Relaxed surfaces of Hf (Imm2)

Miller indices refer to the conventional cell with roughly a = 3.2 Å, b = 30.0 Å, c = 16.6 Å. A slab's termination, or an adsorbate's site, needn't be the most stable one. Unless it was free, the lattice is the bulk crystal's, which may come from another functional.

A (011) slab (Hf34), relaxed in r2SCAN with the first 12 atoms held:
34
Lattice="3.1885 0 0 1.5943 17.0814 0 0 0 27.4969" pbc="T T F"
Hf 3.189 5.655 12.374
Hf 1.594 11.36 12.406
Hf 3.189 17.045 12.381
Hf 1.594 3.038 12.756
Hf 3.189 8.696 12.785
Hf 1.594 14.466 12.866
Hf 3.189 1.303 14.745
Hf 1.594 6.924 14.805
Hf 3.189 12.684 14.792
Hf 1.594 10.009 15.206
Hf 3.189 4.204 15.295
Hf 3.189 15.838 15.348
Hf 3.189 3.029 7.587
Hf 1.594 8.749 7.602
Hf 3.189 14.421 7.632
Hf 1.594 0.468 8.001
Hf 3.189 6.177 7.977
Hf 1.594 11.881 8.051
Hf 1.594 4.307 9.903
Hf 3.189 10.009 9.948
Hf 1.594 15.695 9.948
Hf 3.189 1.701 10.337
Hf 1.594 7.391 10.325
Hf 3.189 13.115 10.413
Hf 1.594 2.497 17.261
Hf 3.189 8.311 17.298
Hf 1.594 14.142 17.268
Hf 1.594 5.598 17.695
Hf 3.189 11.423 17.68
Hf 3.189 16.608 18.203
Hf 3.189 3.75 19.477
Hf 1.594 9.567 19.599
Hf 1.594 12.699 19.831
Hf 3.189 6.882 19.95

A (010) slab (Hf34), relaxed in r2SCAN with the first 12 atoms held:
34
Lattice="3.1885 0 0 0 16.5243 0 0 0 27.6806" pbc="T T F"
Hf 0 0.018 12.294
Hf 1.594 2.716 12.266
Hf 0 5.472 12.443
Hf 1.594 8.256 12.511
Hf 0 11.01 12.533
Hf 1.594 13.756 12.501
Hf 1.594 0.904 14.911
Hf 0 3.64 14.918
Hf 1.594 6.426 14.974
Hf 0 9.167 15.039
Hf 1.594 11.903 15.032
Hf 0 14.688 14.977
Hf 0 5.694 7.511
Hf 1.594 8.255 7.501
Hf 0 11.17 7.528
Hf 1.594 13.787 7.595
Hf 1.594 0.886 9.808
Hf 0 3.689 9.879
Hf 1.594 6.401 9.911
Hf 0 9.205 9.871
Hf 1.594 11.894 9.955
Hf 0 14.648 9.964
Hf 1.594 2.744 17.509
Hf 0 16.522 17.523
Hf 0 5.493 17.562
Hf 1.594 8.243 17.624
Hf 0 10.999 17.633
Hf 1.594 13.76 17.595
Hf 1.594 0.908 19.899
Hf 0 3.635 19.905
Hf 0 14.703 19.945
Hf 1.594 6.383 19.957
Hf 0 9.161 19.998
Hf 1.594 11.938 19.993

A (121) slab (Hf136), relaxed in r2SCAN with the first 46 atoms held:
136
Lattice="16.8291 0 0 -7.8104 15.2746 0 0 0 26.4646" pbc="T T F"
Hf -0.586 4.049 11.602
Hf 7.804 4.263 11.642
Hf 2.396 9.279 11.626
Hf 10.779 9.542 11.675
Hf -2.937 14.416 11.65
Hf 5.588 14.412 11.671
Hf 2.993 1.559 11.786
Hf 11.422 1.654 11.809
Hf -2.407 6.747 11.808
Hf 6.007 6.745 11.807
Hf 0.631 11.832 11.813
Hf 8.948 12.058 11.841
Hf 4.769 3.983 12.644
Hf 13.204 4.04 12.66
Hf -0.61 9.087 12.652
Hf 7.828 9.299 12.701
Hf 2.501 14.201 12.678
Hf -0.07 1.226 12.771
Hf 8.441 1.444 12.836
Hf 2.97 6.478 12.812
Hf 11.385 6.589 12.835
Hf -2.414 11.637 12.831
Hf 5.978 11.597 12.818
Hf 1.761 3.597 13.629
Hf 10.206 3.857 13.689
Hf -3.646 8.941 13.682
Hf 4.79 8.883 13.674
Hf -0.549 13.989 13.691
Hf 5.396 1.214 13.846
Hf -0.018 6.256 13.835
Hf 13.788 1.256 13.851
Hf 8.396 6.381 13.861
Hf 3.008 11.41 13.852
Hf -5.421 11.506 13.869
Hf -1.191 3.408 14.666
Hf 7.2 3.622 14.706
Hf 1.792 8.638 14.69
Hf 10.175 8.9 14.739
Hf -3.541 13.775 14.715
Hf 4.984 13.77 14.736
Hf 2.389 0.918 14.85
Hf 10.818 1.013 14.873
Hf -3.012 6.106 14.872
Hf 5.403 6.103 14.872
Hf 0.027 11.19 14.877
Hf 8.344 11.416 14.905
Hf -2.278 10.247 7.745
Hf 8.574 0.066 7.77
Hf 3.087 5.072 7.751
Hf 11.502 5.24 7.76
Hf 6.212 10.336 7.779
Hf 6.433 2.38 7.865
Hf 14.796 2.54 7.876
Hf 1.014 7.441 7.853
Hf 9.426 7.577 7.878
Hf -4.206 12.626 7.928
Hf 4.121 12.64 7.876
Hf 8.46 4.841 8.61
Hf 3.125 9.875 8.574
Hf 11.469 10.056 8.643
Hf 11.959 2.271 8.727
Hf 0.023 4.641 8.651
Hf -2.275 14.95 8.675
Hf 6.214 15.1 8.735
Hf 3.662 2.153 8.842
Hf -1.845 7.335 8.794
Hf 6.612 7.365 8.803
Hf 1.273 12.4 8.789
Hf 9.595 12.492 8.9
Hf 5.303 4.601 9.6
Hf 13.7 4.697 9.595
Hf -0.048 9.677 9.589
Hf 3.033 14.829 9.597
Hf 0.4 1.768 9.731
Hf 8.369 9.848 9.68
Hf 9.031 2.1 9.817
Hf 3.553 7.112 9.803
Hf 11.979 7.272 9.806
Hf -1.747 12.269 9.772
Hf 6.62 12.287 9.884
Hf 2.314 4.232 10.524
Hf 10.806 4.519 10.591
Hf 5.409 9.538 10.57
Hf -3.027 9.612 10.594
Hf 0.08 14.636 10.6
Hf 14.327 1.945 10.749
Hf 0.539 6.859 10.742
Hf 5.988 1.832 10.784
Hf 8.959 7.012 10.781
Hf 3.599 12.04 10.767
Hf -4.892 12.192 10.791
Hf 16.109 0.677 15.747
Hf 12.633 3.424 15.719
Hf -1.166 8.441 15.734
Hf 7.253 8.56 15.72
Hf 1.883 13.586 15.736
Hf 4.219 3.388 15.768
Hf 7.767 0.8 15.934
Hf 2.347 5.802 15.886
Hf 10.773 5.919 15.911
Hf -3.008 10.953 15.92
Hf 5.426 11.002 15.952
Hf -6.557 13.668 15.968
Hf 1.209 2.972 16.745
Hf 9.567 3.184 16.692
Hf 4.175 8.242 16.698
Hf 12.573 8.277 16.678
Hf -1.177 13.338 16.672
Hf 4.801 0.63 16.867
Hf 13.146 0.658 16.895
Hf -0.556 5.622 16.892
Hf 7.854 5.748 16.918
Hf 2.441 10.783 16.915
Hf 7.153 13.468 16.903
Hf 10.903 10.902 16.95
Hf 6.593 3.041 17.742
Hf 14.933 3.024 17.726
Hf 1.193 8.044 17.702
Hf 9.628 8.187 17.714
Hf 4.157 13.184 17.691
Hf -3.942 13.125 17.762
Hf 4.711 5.566 17.917
Hf 13.134 5.56 17.908
Hf -0.677 10.623 17.923
Hf 7.773 10.626 17.93
Hf 10.051 0.463 17.953
Hf 3.753 2.863 18.642
Hf 12.093 2.891 18.625
Hf -1.639 7.888 18.626
Hf 6.773 7.956 18.627
Hf 1.34 13.005 18.644
Hf 1.689 5.096 18.703
Hf 10.064 5.207 18.744
Hf -3.676 10.21 18.742
Hf 6.976 0.071 18.761
Hf 4.68 10.26 18.764

A (152) slab (Hf136), relaxed in r2SCAN with the first 50 atoms held:
136
Lattice="17.7121 0 0 -5.9861 16.6978 0 0 0 25.7698" pbc="T T F"
Hf 16.581 2.964 11.002
Hf 2.27 0.231 11.109
Hf 0.27 5.828 11.122
Hf 14.535 8.745 11.088
Hf -1.72 11.463 11.159
Hf 13.407 2.934 11.528
Hf 10.798 16.606 11.479
Hf 14.851 5.664 11.599
Hf 11.39 8.683 11.61
Hf 12.848 11.317 11.64
Hf 10.272 2.741 11.989
Hf 6.457 13.798 12.028
Hf 7.689 16.604 12.046
Hf 11.678 5.498 12.058
Hf 8.299 8.429 12.059
Hf 9.65 11.217 12.12
Hf 7.128 2.5 12.423
Hf 5.125 8.027 12.4
Hf 3.238 13.59 12.445
Hf 8.552 5.28 12.511
Hf 6.541 10.766 12.464
Hf 4.58 16.352 12.489
Hf 3.957 2.223 12.827
Hf 1.99 7.776 12.833
Hf 5.421 4.999 12.93
Hf 3.432 10.565 12.933
Hf 0.052 13.377 12.875
Hf 1.46 16.131 12.943
Hf 0.812 1.844 13.191
Hf 2.248 4.733 13.339
Hf -1.154 7.575 13.286
Hf -3.078 13.154 13.323
Hf 0.312 10.336 13.383
Hf -1.72 15.9 13.366
Hf 15.433 1.639 13.666
Hf -0.878 4.503 13.786
Hf 13.387 7.421 13.751
Hf -2.868 10.138 13.822
Hf -4.864 15.604 13.772
Hf 9.65 15.281 14.142
Hf 12.259 1.61 14.191
Hf 13.703 4.339 14.263
Hf 10.242 7.358 14.273
Hf 11.7 9.992 14.303
Hf 9.124 1.416 14.652
Hf 10.53 4.173 14.721
Hf 7.151 7.104 14.723
Hf 5.309 12.473 14.691
Hf 6.541 15.279 14.709
Hf 8.502 9.892 14.784
Hf 6.367 4.967 7.793
Hf 4.374 10.502 7.794
Hf 2.415 16.026 7.808
Hf 3.225 4.552 7.953
Hf 1.273 10.134 7.989
Hf 6.467 1.711 8.131
Hf 4.416 7.276 8.129
Hf -0.679 15.645 8.055
Hf 2.51 12.869 8.162
Hf -0.014 4.289 8.484
Hf -2.019 9.947 8.467
Hf 3.543 1.488 8.637
Hf 1.44 6.998 8.569
Hf -0.467 12.564 8.626
Hf -3.441 12.486 8.947
Hf 14.539 4.155 8.965
Hf -1.712 6.829 9.014
Hf 0.295 1.173 9.067
Hf 12.606 9.87 9.081
Hf 11.388 4.065 9.414
Hf 14.818 1.047 9.535
Hf 12.866 6.749 9.496
Hf 9.397 9.706 9.576
Hf 6.243 9.315 9.685
Hf 8.212 3.834 9.773
Hf 7.44 12.026 9.821
Hf 4.348 14.861 9.789
Hf 9.682 6.552 9.868
Hf 11.662 0.989 9.951
Hf 5.154 3.566 10.139
Hf 3.142 9.085 10.161
Hf 1.263 14.7 10.205
Hf 8.66 0.768 10.312
Hf 6.611 6.352 10.334
Hf 4.598 11.833 10.39
Hf 1.986 3.247 10.507
Hf -0.024 8.916 10.573
Hf -1.909 14.486 10.56
Hf 5.464 0.504 10.683
Hf 3.407 6.042 10.682
Hf 1.459 11.623 10.709
Hf 12.556 14.204 11.029
Hf 9.424 14.074 11.294
Hf 11.449 12.975 13.781
Hf 8.277 12.816 14.487
Hf 5.992 1.195 15.077
Hf 3.991 6.722 15.091
Hf 2.034 12.287 15.13
Hf 7.406 3.939 15.213
Hf 5.362 9.462 15.248
Hf 3.463 14.999 15.224
Hf 2.787 0.927 15.378
Hf 0.797 6.444 15.457
Hf -1.183 12.045 15.504
Hf 4.253 3.681 15.634
Hf 0.308 14.816 15.627
Hf 2.262 9.232 15.653
Hf -0.189 0.728 15.92
Hf 15.412 6.342 15.926
Hf -4.194 11.875 15.927
Hf 1.17 3.419 15.992
Hf -0.782 9.023 16.045
Hf -2.776 14.654 16.024
Hf 14.162 0.521 16.34
Hf 15.707 3.142 16.309
Hf 12.221 6.209 16.347
Hf 13.739 8.841 16.373
Hf 11.1 0.392 16.773
Hf 9.127 6.061 16.835
Hf 12.57 3.06 16.859
Hf 10.579 8.757 16.88
Hf 7.924 0.234 17.215
Hf 5.974 5.817 17.229
Hf 5.552 14.016 17.155
Hf 9.388 2.906 17.296
Hf 7.376 8.519 17.343
Hf 3.947 11.335 17.253
Hf 2.973 5.49 17.649
Hf -1.016 16.655 17.623
Hf 1.017 11.088 17.677
Hf 6.168 2.681 17.797
Hf 4.162 8.196 17.788
Hf 2.306 13.812 17.794
Hf 3.014 2.264 17.953
Hf 1.034 7.834 17.995
Hf -0.877 13.475 18.004

A (143) slab (Hf136), relaxed in r2SCAN with the first 44 atoms held:
136
Lattice="17.1557 0 0 7.0691 17.7364 0 0 0 24.6596" pbc="T T F"
Hf 1.123 1.338 10.937
Hf 2.502 4.181 11.04
Hf 3.638 7.119 11.048
Hf 5.989 13.047 11.037
Hf 7.095 16.033 11.007
Hf 17.653 6.496 11.131
Hf 18.871 9.513 11.092
Hf 4.808 10.055 11.062
Hf 20.071 12.502 11.071
Hf 21.242 15.448 11.078
Hf 9.621 1.344 11.905
Hf 12.712 1.797 11.938
Hf 14.97 7.769 11.884
Hf 13.094 10.217 11.895
Hf 16.155 10.688 11.911
Hf 14.24 13.178 11.888
Hf 17.316 13.627 11.921
Hf 15.437 16.127 11.895
Hf 18.53 16.606 11.909
Hf 10.954 4.241 11.965
Hf 14.027 4.753 11.953
Hf 12.081 7.165 11.982
Hf 3.576 1.997 12.714
Hf 8.445 13.81 12.74
Hf 11.484 14.305 12.736
Hf 9.47 16.829 12.678
Hf 12.648 17.25 12.742
Hf 6.807 2.437 12.771
Hf 4.951 4.905 12.77
Hf 8.049 5.397 12.776
Hf 6.153 7.844 12.785
Hf 9.224 8.337 12.787
Hf 7.312 10.808 12.777
Hf 10.34 11.306 12.77
Hf 17.983 3.176 13.526
Hf 16.885 0.134 13.596
Hf 19.362 6.019 13.629
Hf 20.497 8.957 13.637
Hf 22.849 14.884 13.626
Hf 17.357 8.334 13.72
Hf 18.574 11.351 13.681
Hf 21.667 11.893 13.65
Hf 19.774 14.34 13.66
Hf 20.946 17.285 13.667
Hf 10.163 13.08 7.598
Hf 11.274 16.082 7.648
Hf 5.429 1.297 7.658
Hf 8.429 1.801 7.713
Hf 6.744 4.198 7.662
Hf 7.924 7.115 7.677
Hf 10.845 7.622 7.696
Hf 9.049 10.075 7.66
Hf 11.95 10.697 7.686
Hf 13.056 13.649 7.656
Hf 14.251 16.617 7.663
Hf 9.751 4.704 7.769
Hf 5.005 8.236 8.549
Hf 6.182 11.267 8.546
Hf 2.635 2.441 8.615
Hf 4.007 5.354 8.631
Hf 20.318 10.657 8.601
Hf 21.475 13.686 8.624
Hf 7.394 14.112 8.615
Hf 8.473 17.199 8.621
Hf 19.096 7.646 8.66
Hf 15.381 6.177 9.269
Hf 13.35 8.372 9.341
Hf 19.891 17.463 9.336
Hf 11.091 2.436 9.426
Hf 12.313 5.377 9.444
Hf 14.5 11.37 9.365
Hf 17.557 11.839 9.409
Hf 15.661 14.304 9.369
Hf 16.889 17.265 9.356
Hf 16.388 8.906 9.452
Hf 18.696 14.765 9.452
Hf 3.934 0.174 10.114
Hf 5.223 3.068 10.122
Hf 7.62 8.95 10.137
Hf 8.77 11.894 10.114
Hf 9.855 14.936 10.093
Hf 12.943 15.432 10.149
Hf 7.075 0.612 10.172
Hf 8.364 3.556 10.22
Hf 6.488 6.016 10.165
Hf 9.566 6.492 10.224
Hf 10.644 9.446 10.196
Hf 11.779 12.462 10.171
Hf 16.535 3.661 10.801
Hf 15.32 0.771 10.982
Hf 15.112 2.537 13.64
Hf 16.339 5.52 13.9
Hf 8.039 0.232 14.492
Hf 9.312 3.195 14.498
Hf 10.583 6.08 14.509
Hf 13.543 6.607 14.537
Hf 11.733 9.024 14.472
Hf 12.781 12.033 14.478
Hf 13.95 15.015 14.482
Hf 11.114 0.708 14.557
Hf 12.412 3.606 14.59
Hf 14.69 9.623 14.568
Hf 15.836 12.562 14.563
Hf 17.013 15.511 14.562
Hf 8.21 15.61 15.227
Hf 2.159 0.798 15.282
Hf 5.256 1.356 15.262
Hf 3.45 3.858 15.303
Hf 6.552 4.255 15.317
Hf 4.695 6.742 15.286
Hf 7.799 7.197 15.321
Hf 5.915 9.685 15.286
Hf 8.962 10.147 15.319
Hf 7.057 12.604 15.268
Hf 10.083 13.136 15.286
Hf 11.208 16.141 15.264
Hf 19.022 7.723 16.005
Hf 13.618 1.349 16.124
Hf 21.423 13.743 16.108
Hf 22.627 16.7 16.073
Hf 17.237 10.314 16.182
Hf 20.224 10.71 16.155
Hf 18.374 13.162 16.161
Hf 19.608 16.217 16.188
Hf 7.931 2.018 16.982
Hf 10.863 2.528 17.023
Hf 9.14 4.962 17.033
Hf 12.115 5.425 17.02
Hf 10.415 7.873 17.028
Hf 13.321 8.434 17.01
Hf 11.472 10.756 17.011
Hf 14.362 11.451 17
Hf 12.614 13.889 16.982
Hf 13.761 16.782 16.987
Hf 16.706 17.317 17.022
Hf 15.541 14.391 17.064

A (152) slab (Hf136), relaxed in r2SCAN with the first 54 atoms held:
136
Lattice="17.7121 0 0 -5.9861 16.6978 0 0 0 25.3375" pbc="T T F"
Hf -0.006 8.9 10.623
Hf 5.414 0.527 10.703
Hf 3.396 6.058 10.675
Hf 1.46 11.661 10.719
Hf -1.93 14.478 10.66
Hf 16.581 2.964 11.002
Hf 2.27 0.231 11.109
Hf 0.27 5.828 11.122
Hf 14.535 8.745 11.088
Hf -1.72 11.463 11.159
Hf 13.407 2.934 11.528
Hf 10.798 16.606 11.479
Hf 14.851 5.664 11.599
Hf 11.39 8.683 11.61
Hf 12.848 11.317 11.64
Hf 10.272 2.741 11.989
Hf 6.457 13.798 12.028
Hf 7.689 16.604 12.046
Hf 11.678 5.498 12.058
Hf 8.299 8.429 12.059
Hf 9.65 11.217 12.12
Hf 7.128 2.5 12.423
Hf 5.125 8.027 12.4
Hf 3.238 13.59 12.445
Hf 8.552 5.28 12.511
Hf 6.541 10.766 12.464
Hf 4.58 16.352 12.489
Hf 3.957 2.223 12.827
Hf 1.99 7.776 12.833
Hf 5.421 4.999 12.93
Hf 3.432 10.565 12.933
Hf 0.052 13.377 12.875
Hf 1.46 16.131 12.943
Hf 0.812 1.844 13.191
Hf 2.248 4.733 13.339
Hf -1.154 7.575 13.286
Hf -3.078 13.154 13.323
Hf 0.312 10.336 13.383
Hf -1.72 15.9 13.366
Hf 15.433 1.639 13.666
Hf -0.878 4.503 13.786
Hf 13.387 7.421 13.751
Hf -2.868 10.138 13.822
Hf -4.864 15.604 13.772
Hf 9.65 15.281 14.142
Hf 12.259 1.61 14.191
Hf 13.703 4.339 14.263
Hf 10.242 7.358 14.273
Hf 11.7 9.992 14.303
Hf 9.124 1.416 14.652
Hf 10.53 4.173 14.721
Hf 7.151 7.104 14.723
Hf 5.309 12.473 14.691
Hf 6.541 15.279 14.709
Hf 6.391 4.886 7.659
Hf 4.388 10.445 7.68
Hf 5.467 13.314 7.745
Hf 2.339 15.988 7.693
Hf 9.487 2.152 7.759
Hf 7.544 7.734 7.785
Hf 3.199 4.595 8.009
Hf 6.565 1.718 8.127
Hf 4.602 7.293 8.148
Hf 1.216 10.181 8.061
Hf 2.612 12.874 8.148
Hf -0.808 15.691 8.116
Hf -0.001 4.322 8.475
Hf -1.99 9.965 8.451
Hf 3.509 1.531 8.635
Hf 1.415 7.051 8.564
Hf -0.548 12.62 8.604
Hf 14.549 4.207 8.924
Hf 0.31 1.232 9.046
Hf -1.701 6.854 9.019
Hf -3.493 12.433 8.999
Hf 12.651 9.852 9.09
Hf 11.425 3.962 9.417
Hf 7.413 15.021 9.423
Hf 14.802 1.148 9.513
Hf 12.904 6.729 9.468
Hf 9.438 9.549 9.527
Hf 7.617 12.085 9.713
Hf 11.745 0.973 9.767
Hf 8.241 3.868 9.774
Hf 6.251 9.401 9.765
Hf 4.259 14.99 9.785
Hf 9.725 6.609 9.856
Hf 5.149 3.603 10.132
Hf 8.56 0.821 10.248
Hf 3.16 9.149 10.163
Hf 1.175 14.727 10.203
Hf 6.59 6.38 10.258
Hf 4.597 11.963 10.259
Hf 2.006 3.255 10.537
Hf 9.464 13.97 11.344
Hf 11.365 12.959 13.808
Hf 8.248 12.768 14.477
Hf 8.532 9.761 14.771
Hf 5.99 1.133 15.07
Hf 3.983 6.674 15.085
Hf 2.034 12.248 15.12
Hf 7.406 3.934 15.194
Hf 5.364 9.435 15.205
Hf 3.459 15.004 15.193
Hf 2.795 0.977 15.481
Hf 0.807 6.473 15.519
Hf 4.32 3.646 15.562
Hf 2.305 9.203 15.583
Hf -1.222 12.107 15.589
Hf 0.35 14.759 15.613
Hf 13.438 11.883 15.842
Hf -0.238 0.677 15.874
Hf 1.094 3.492 15.894
Hf 15.364 6.337 15.878
Hf -2.929 14.767 15.93
Hf -0.858 9.125 15.956
Hf 14.165 0.528 16.34
Hf 15.686 3.144 16.321
Hf 12.221 6.209 16.345
Hf 13.724 8.85 16.381
Hf 11.095 0.389 16.769
Hf 9.126 6.08 16.828
Hf 12.549 3.059 16.86
Hf 10.586 8.749 16.885
Hf 7.908 0.211 17.206
Hf 5.962 5.797 17.231
Hf 3.963 11.285 17.234
Hf 5.492 14.012 17.16
Hf 9.347 2.908 17.292
Hf 7.306 8.522 17.345
Hf -0.981 16.52 17.536
Hf 3.044 5.326 17.57
Hf 1.086 10.951 17.606
Hf 6.174 2.649 17.665
Hf 4.134 8.163 17.687
Hf 2.331 13.772 17.699

A (143) slab (Hf136), relaxed in r2SCAN with the first 48 atoms held:
136
Lattice="17.1557 0 0 7.0691 17.7364 0 0 0 24.6022" pbc="T T F"
Hf 3.576 1.997 10.919
Hf 8.445 13.81 10.945
Hf 11.484 14.305 10.941
Hf 9.47 16.829 10.883
Hf 12.648 17.25 10.947
Hf 6.807 2.437 10.976
Hf 4.951 4.905 10.975
Hf 8.049 5.397 10.981
Hf 6.153 7.844 10.99
Hf 9.224 8.337 10.992
Hf 7.312 10.808 10.982
Hf 10.34 11.306 10.975
Hf 17.983 3.176 11.731
Hf 16.885 0.134 11.801
Hf 19.362 6.019 11.834
Hf 20.497 8.957 11.842
Hf 22.849 14.884 11.831
Hf 17.357 8.334 11.925
Hf 18.574 11.351 11.886
Hf 21.667 11.893 11.855
Hf 19.774 14.34 11.865
Hf 20.946 17.285 11.872
Hf 8.072 0.228 12.689
Hf 11.164 0.707 12.703
Hf 9.324 3.182 12.699
Hf 12.416 3.635 12.731
Hf 13.731 6.591 12.747
Hf 14.673 9.607 12.678
Hf 12.798 12.055 12.689
Hf 15.858 12.526 12.705
Hf 13.944 15.016 12.682
Hf 17.02 15.464 12.715
Hf 10.658 6.078 12.759
Hf 11.784 9.003 12.776
Hf 2.104 0.93 13.471
Hf 5.282 1.351 13.536
Hf 3.28 3.835 13.507
Hf 8.148 15.647 13.534
Hf 11.188 16.142 13.53
Hf 6.511 4.275 13.565
Hf 4.654 6.743 13.564
Hf 7.753 7.235 13.569
Hf 5.856 9.682 13.579
Hf 8.928 10.175 13.58
Hf 7.016 12.646 13.571
Hf 10.043 13.144 13.564
Hf 17.687 5.014 14.319
Hf 16.589 1.972 14.39
Hf 16.892 17.243 7.523
Hf 15.237 6.057 7.64
Hf 13.397 8.358 7.552
Hf 16.38 8.877 7.614
Hf 14.574 11.303 7.564
Hf 17.498 11.844 7.63
Hf 15.734 14.28 7.57
Hf 18.679 14.829 7.611
Hf 19.794 17.676 7.646
Hf 11.177 2.4 7.655
Hf 14.112 2.934 7.846
Hf 12.45 5.358 7.786
Hf 9.883 14.925 8.447
Hf 12.89 15.44 8.448
Hf 3.923 0.189 8.487
Hf 7.006 0.663 8.462
Hf 5.226 3.103 8.464
Hf 8.275 3.567 8.508
Hf 6.466 6.017 8.509
Hf 9.537 6.518 8.527
Hf 7.618 8.957 8.514
Hf 10.585 9.507 8.489
Hf 8.729 11.948 8.479
Hf 11.732 12.472 8.463
Hf 3.568 7.127 9.31
Hf 4.765 10.082 9.329
Hf 20.023 12.544 9.344
Hf 5.898 13.093 9.32
Hf 7.067 15.98 9.347
Hf 1.061 1.332 9.359
Hf 2.47 4.252 9.369
Hf 18.832 9.521 9.351
Hf 21.186 15.578 9.358
Hf 17.579 6.469 9.469
Hf 9.637 1.355 10.065
Hf 12.767 1.757 10.149
Hf 11.065 4.205 10.121
Hf 14.992 7.759 10.059
Hf 13.114 10.183 10.056
Hf 16.155 10.673 10.125
Hf 14.279 13.142 10.056
Hf 17.312 13.636 10.122
Hf 15.439 16.121 10.061
Hf 18.469 16.602 10.112
Hf 14.242 4.69 10.238
Hf 12.122 7.11 10.165
Hf 13.625 1.423 14.383
Hf 19.081 7.913 14.431
Hf 17.125 10.276 14.392
Hf 18.351 13.242 14.429
Hf 19.504 16.212 14.433
Hf 20.224 10.822 14.503
Hf 21.38 13.759 14.515
Hf 22.541 16.74 14.466
Hf 16.108 7.491 14.681
Hf 14.892 4.441 14.777
Hf 7.768 2.041 15.21
Hf 10.866 2.499 15.207
Hf 9.058 4.991 15.216
Hf 12.205 5.433 15.231
Hf 10.306 7.904 15.238
Hf 11.459 10.845 15.212
Hf 14.433 11.359 15.225
Hf 12.541 13.832 15.203
Hf 13.68 16.82 15.195
Hf 16.759 17.287 15.244
Hf 13.288 8.406 15.294
Hf 15.605 14.322 15.258
Hf 3.803 0.26 16.002
Hf 4.914 3.203 15.998
Hf 9.773 14.992 16.039
Hf 7.938 17.441 16.012
Hf 1.881 2.604 16.061
Hf 3.2 5.704 16.057
Hf 6.227 6.093 16.087
Hf 4.447 8.568 16.073
Hf 7.478 9.045 16.07
Hf 5.678 11.518 16.077
Hf 8.647 12.014 16.075
Hf 6.788 14.427 16.06
Hf 15.266 0.914 16.848
Hf 18.689 9.597 16.787
Hf 12.319 0.338 16.917
Hf 13.205 3.088 16.901
Hf 17.064 12.207 16.914
Hf 18.155 14.961 16.935
Hf 19.963 12.571 17.017
Hf 21.121 15.626 16.953

A (132) slab (Hf136), relaxed in r2SCAN with the first 54 atoms held:
136
Lattice="17.1557 0 0 7.3654 16.108 0 0 0 26.0295" pbc="T T F"
Hf 1.386 1.373 10.899
Hf 4.527 2.001 10.917
Hf 12.669 7.424 10.888
Hf 20.967 12.713 10.94
Hf 10.655 9.924 11.235
Hf 2.604 4.356 11.346
Hf 5.697 4.896 11.402
Hf 13.833 10.33 11.367
Hf 19.208 15.12 11.36
Hf 22.281 15.628 11.43
Hf 11.83 12.786 11.738
Hf 12.97 1.896 11.846
Hf 15.859 2.508 11.846
Hf 3.804 7.31 11.805
Hf 6.878 7.853 11.859
Hf 15.062 13.211 11.865
Hf 8.938 0.023 12.345
Hf 13.983 4.922 12.251
Hf 17.044 5.384 12.342
Hf 4.975 10.216 12.285
Hf 7.984 10.805 12.309
Hf 13.205 15.647 12.261
Hf 7.042 2.437 12.748
Hf 15.129 7.846 12.72
Hf 9.082 13.819 12.729
Hf 10.113 2.924 12.829
Hf 18.205 8.283 12.825
Hf 8.201 5.363 13.217
Hf 16.326 10.755 13.201
Hf 3.095 0.5 13.288
Hf 11.228 5.857 13.29
Hf 19.418 11.225 13.292
Hf 18.246 2.77 13.749
Hf 9.334 8.332 13.662
Hf 12.373 8.821 13.738
Hf 17.579 13.669 13.685
Hf 4.231 3.399 13.768
Hf 20.67 14.111 13.79
Hf 10.359 11.322 14.086
Hf 11.546 0.41 14.21
Hf 19.463 5.754 14.196
Hf 13.537 11.727 14.217
Hf 14.62 0.917 14.281
Hf 5.401 6.294 14.253
Hf 11.534 14.183 14.588
Hf 12.673 3.293 14.697
Hf 15.562 3.906 14.697
Hf 20.663 8.708 14.655
Hf 6.582 9.251 14.709
Hf 14.765 14.608 14.716
Hf 5.543 0.937 15.111
Hf 13.686 6.32 15.101
Hf 21.835 11.614 15.136
Hf 7.687 12.203 15.16
Hf 11.766 3.257 7.726
Hf 16.927 7.843 7.745
Hf 8.813 2.448 7.776
Hf 19.873 8.572 7.768
Hf 10.928 13.961 7.787
Hf 18.008 10.835 7.946
Hf 9.875 5.477 8.004
Hf 12.873 6.014 8.143
Hf 5.041 0.669 8.196
Hf 20.916 11.254 8.187
Hf 11.078 8.443 8.518
Hf 2.836 2.754 8.64
Hf 5.934 3.525 8.639
Hf 14.119 8.984 8.596
Hf 19.366 13.729 8.629
Hf 22.285 14.435 8.638
Hf 16.194 1.071 9.01
Hf 3.983 5.852 9.041
Hf 12.168 11.41 9.019
Hf 13.143 0.584 9.062
Hf 7.044 6.491 9.099
Hf 15.31 11.867 9.091
Hf 14.247 3.503 9.435
Hf 17.288 4.043 9.522
Hf 5.168 8.894 9.535
Hf 13.409 14.313 9.474
Hf 16.554 14.788 9.525
Hf 8.235 9.306 9.561
Hf 7.382 1.132 9.939
Hf 15.443 6.5 9.872
Hf 9.487 12.305 9.893
Hf 10.428 1.483 10.04
Hf 18.48 6.846 10.031
Hf 7.692 14.637 10.067
Hf 8.519 3.986 10.319
Hf 16.61 9.36 10.321
Hf 11.528 4.466 10.437
Hf 10.693 15.277 10.381
Hf 19.638 9.834 10.476
Hf 9.645 6.91 10.748
Hf 17.859 12.31 10.783
Hf 8.632 1.373 15.244
Hf 16.742 6.815 15.27
Hf 8.882 15.189 15.528
Hf 6.765 3.81 15.561
Hf 14.83 9.222 15.567
Hf 9.794 4.319 15.702
Hf 17.872 9.696 15.726
Hf 7.911 6.809 15.99
Hf 16.003 12.204 16.033
Hf 23.16 14.544 15.997
Hf 2.829 1.906 16.091
Hf 10.927 7.201 16.131
Hf 19.041 12.533 16.093
Hf 16.986 1.486 16.223
Hf 18.08 4.304 16.493
Hf 9.098 9.652 16.489
Hf 12.097 10.219 16.527
Hf 17.325 14.993 16.548
Hf 20.455 15.464 16.528
Hf 4.045 4.819 16.599
Hf 11.2 1.801 16.95
Hf 19.285 7.206 16.965
Hf 5.228 7.761 17.033
Hf 10.111 12.634 16.951
Hf 13.226 13.13 16.979
Hf 14.173 2.288 17.11
Hf 12.284 4.685 17.39
Hf 20.448 10.114 17.411
Hf 6.341 10.789 17.402
Hf 11.431 15.469 17.368
Hf 15.27 5.282 17.487
Hf 14.472 16.004 17.466
Hf 5.442 2.359 17.882
Hf 13.457 7.706 17.869
Hf 21.327 12.874 17.873
Hf 8.409 2.819 18.024
Hf 16.465 8.235 18.021
Hf 6.547 5.065 18.28
Hf 9.488 5.838 18.268
Hf 14.59 10.463 18.281
Hf 17.604 11.226 18.277
